Relaxed point defects in Y2VPO8 (I-4m2)

Each is one defect in a periodic cell, named by the atoms that it adds and removes. Nearby atoms may have rearranged, and its site needn't be the most stable one. Unless it was free, the lattice is the bulk crystal's, which may come from another functional.

F in place of one O atom (FO47P6V6Y12, charge -1, atomic moments summing to 1.9 μB), loosely relaxed in r2SCAN:
72
Lattice="7.0298 -7.0298 0 3.5149 -3.5149 9.2309 -3.5149 -10.5446 3.077" pbc="T T T"
O 4.724 -7.029 0.555
O 2.213 -3.521 1.12
P 3.529 -7.025 1.528
Y -0.005 -3.509 1.531
O 7.022 -8.365 1.891
O 0.013 -8.333 1.956
O 0.028 -5.728 1.966
O 3.52 -12.834 2.48
O 3.541 -8.233 2.488
O 3.539 -5.813 2.481
V 6.975 -7.019 2.975
V -0.001 -14.05 3.08
Y 3.525 -10.534 3.076
V 0.023 -7.032 3.076
O -1.208 -10.532 3.643
O 1.21 -10.542 3.679
O 5.83 -10.537 3.659
O 1.223 -3.504 3.654
O 5.744 -14.051 4.183
O 1.306 -14.019 4.193
O 1.329 -7.033 4.18
O 5.754 -6.998 4.313
Y 3.52 -14.049 4.594
P -0.014 -10.537 4.617
P 7.044 -10.535 4.611
Y 3.587 -7.027 4.61
O 3.464 -16.218 4.957
O 3.54 -11.841 5.03
O 3.524 -9.236 5.029
O 3.515 -4.808 5.031
O -0.037 -11.741 5.585
O 7.041 -11.749 5.565
O -0.029 -9.331 5.583
O 7.059 -9.328 5.571
Y 0.01 -14.059 6.146
V 3.537 -10.537 6.146
Y 0.014 -7.016 6.146
Y 6.97 -7.023 6.172
O 2.314 -14.054 6.74
O 4.737 -14.056 6.72
O 2.298 -7.046 6.724
O 4.717 -7.047 6.769
O 9.247 -10.536 7.25
O 2.23 -10.546 7.27
O 4.839 -10.526 7.267
F 4.859 -17.591 7.371
P 3.533 -14.054 7.685
Y 0.067 -10.528 7.7
Y 7.038 -10.537 7.686
P 3.491 -7.039 7.698
O 7.025 -15.357 8.104
O 0.014 -12.742 8.107
O 7.038 -12.747 8.109
O 7.038 -8.33 8.121
O 3.558 -15.261 8.647
O 3.533 -12.842 8.641
O 3.487 -5.822 8.638
O 3.485 -8.246 8.661
V 7.027 -14.053 9.227
V 0.009 -14.049 9.22
Y 3.536 -10.542 9.225
O 5.835 -17.549 9.782
O 1.228 -10.518 9.799
O 5.824 -10.545 9.814
O 1.32 -14.057 10.323
O 8.331 -14.064 10.344
O 5.731 -14.04 10.359
P 7.036 -17.554 10.748
Y 3.528 -14.055 10.764
O 3.495 -16.259 11.194
O 7.038 -18.769 11.691
Y 0.003 -14.054 12.278

F in place of one O atom (FO47P6V6Y12, atomic moments summing to 0.9 μB), loosely relaxed in r2SCAN:
72
Lattice="7.0298 -7.0298 0 3.5149 -3.5149 9.2309 -3.5149 -10.5446 3.077" pbc="T T T"
V 3.506 -3.509 0.01
O 4.71 -7.047 0.568
O 2.206 -3.522 1.111
P 3.508 -7.034 1.534
Y -0.012 -3.494 1.528
O 7.066 -8.335 1.884
O -0.007 -8.323 1.959
O 0.01 -5.722 1.969
O 3.496 -12.836 2.476
O 3.515 -8.24 2.502
O 3.512 -5.82 2.488
V 6.907 -7.039 3.02
Y 3.514 -10.546 3.078
V 0 -7.023 3.074
Y 3.512 -3.518 3.082
O -1.204 -10.533 3.634
O 1.213 -10.534 3.674
O 5.816 -10.529 3.651
O 1.209 -3.496 3.653
O 1.292 -14.031 4.187
O 5.723 -14.046 4.17
O 1.302 -7.028 4.179
O 5.719 -6.947 4.284
Y 3.511 -14.091 4.596
P -0.013 -10.538 4.612
P 7.027 -10.528 4.61
Y 3.525 -7.029 4.621
O 3.447 -16.261 4.946
O 3.528 -11.858 5.044
O 3.525 -9.247 5.049
O 3.492 -4.812 5.045
O -0.027 -11.746 5.578
O 7.024 -11.738 5.57
O -0.035 -9.335 5.585
O 7.03 -9.314 5.566
Y 7.019 -14.048 6.139
V 3.529 -10.555 6.144
Y 6.974 -7.021 6.192
O 2.302 -14.076 6.741
O 4.724 -14.068 6.719
O 2.286 -7.054 6.723
O 4.71 -7.049 6.753
O 9.237 -10.533 7.246
F 4.838 -17.671 7.322
O 2.222 -10.555 7.252
O 4.828 -10.542 7.253
P 3.521 -14.068 7.688
Y 0.05 -10.539 7.692
Y 7.033 -10.542 7.691
P 3.487 -7.043 7.694
O 7.006 -15.359 8.113
O 7.025 -12.756 8.115
O 0.004 -12.747 8.117
O 7.026 -8.327 8.134
O 3.557 -15.279 8.65
O 3.52 -12.854 8.643
O 3.483 -5.826 8.634
O 3.485 -8.251 8.656
V -0.004 -14.052 9.223
V 7.017 -14.058 9.223
Y 3.521 -10.543 9.222
O 5.811 -17.549 9.771
O 5.809 -10.554 9.81
O 1.208 -10.515 9.788
O 1.309 -14.063 10.313
O 8.318 -14.061 10.327
O 5.724 -14.044 10.34
P 7.017 -17.554 10.74
Y 3.515 -14.048 10.765
O 3.494 -16.265 11.209
O 7.017 -18.771 11.681
Y 0.004 -14.05 12.29
